Relaxed crystal structures

NiPd4Pt3 (I4/mmm), relaxed in r2SCAN:
{"group": "I4/mmm", "cell": {"a": 5.478, "c": 7.832}, "sites": [["Ni", "2a", 0, 0, 0], ["Pt", "2b", 0, 0, 0.5], ["Pt", "4c", 0, 0.5, 0], ["Pd", "8f", 0.25, 0.25, 0.25]]}

NiPd3Pt2 (P4/mmm), relaxed in r2SCAN:
{"group": "P4/mmm", "cell": {"a": 2.742, "c": 11.493}, "sites": [["Ni", "1a", 0, 0, 0], ["Pt", "2h", 0.5, 0.5, 0.1503], ["Pd", "2g", 0, 0, 0.3264], ["Pd", "1d", 0.5, 0.5, 0.5]]}

FePd6Pt4Cd (P4/mmm), relaxed in r2SCAN:
{"group": "P4/mmm", "cell": {"a": 3.955, "c": 11.656}, "sites": [["Fe", "1a", 0, 0, 0], ["Cd", "1c", 0.5, 0.5, 0], ["Pt", "4i", 0, 0.5, 0.1635], ["Pd", "2g", 0, 0, 0.3342], ["Pd", "2h", 0.5, 0.5, 0.3336], ["Pd", "2e", 0, 0.5, 0.5]]}

FePd5Pt4Cu2 (P4/mmm), relaxed in r2SCAN:
{"group": "P4/mmm", "cell": {"a": 3.871, "c": 11.496}, "sites": [["Fe", "1a", 0, 0, 0], ["Pd", "1c", 0.5, 0.5, 0], ["Pt", "4i", 0, 0.5, 0.166], ["Cu", "2g", 0, 0, 0.3349], ["Pd", "2h", 0.5, 0.5, 0.3336], ["Pd", "2e", 0, 0.5, 0.5]]}

NiPd5Pt2 (P4/mmm), relaxed in r2SCAN:
{"group": "P4/mmm", "cell": {"a": 2.751, "c": 15.37}, "sites": [["Ni", "1a", 0, 0, 0], ["Pt", "2h", 0.5, 0.5, 0.1117], ["Pd", "2g", 0, 0, 0.243], ["Pd", "2h", 0.5, 0.5, 0.3722], ["Pd", "1b", 0, 0, 0.5]]}

NiPd2Pt2 (I4/mmm), relaxed in r2SCAN:
{"group": "I4/mmm", "cell": {"a": 2.737, "c": 19.079}, "sites": [["Ni", "2a", 0, 0, 0], ["Pd", "4e", 0, 0, 0.1972], ["Pt", "4e", 0, 0, 0.4093]]}

CoPd4Pt2Cu (P4/mmm), relaxed in r2SCAN:
{"group": "P4/mmm", "cell": {"a": 3.841, "c": 15.424}, "sites": [["Co", "1a", 0, 0, 0], ["Co", "1c", 0.5, 0.5, 0], ["Pt", "4i", 0, 0.5, 0.1163], ["Cu", "2g", 0, 0, 0.2442], ["Pd", "2h", 0.5, 0.5, 0.2442], ["Pd", "4i", 0, 0.5, 0.369], ["Pd", "1b", 0, 0, 0.5], ["Pd", "1d", 0.5, 0.5, 0.5]]}

NiPd4Pt2 (I4/mmm), relaxed in r2SCAN:
{"group": "I4/mmm", "cell": {"a": 2.746, "c": 26.892}, "sites": [["Ni", "2a", 0, 0, 0], ["Pd", "4e", 0, 0, 0.1393], ["Pd", "4e", 0, 0, 0.2867], ["Pt", "4e", 0, 0, 0.4359]]}

Ni2Pd4Pt3 (I4/mmm), relaxed in r2SCAN:
{"group": "I4/mmm", "cell": {"a": 2.739, "c": 34.029}, "sites": [["Pt", "2a", 0, 0, 0], ["Pt", "4e", 0, 0, 0.1027], ["Pd", "4e", 0, 0, 0.2208], ["Pd", "4e", 0, 0, 0.3378], ["Ni", "4e", 0, 0, 0.4479]]}

Ni2Pd4Pt3 (I4mm), relaxed in r2SCAN:
{"group": "I4mm", "cell": {"a": 2.739, "c": 34.024}, "sites": [["Ni", "2a", 0, 0, 0], ["Pt", "2a", 0, 0, 0.5508], ["Pd", "2a", 0, 0, 0.1106], ["Pd", "2a", 0, 0, 0.6701], ["Ni", "2a", 0, 0, 0.2206], ["Pt", "2a", 0, 0, 0.7707], ["Pd", "2a", 0, 0, 0.3304], ["Pd", "2a", 0, 0, 0.8896], ["Pt", "2a", 0, 0, 0.4492]]}
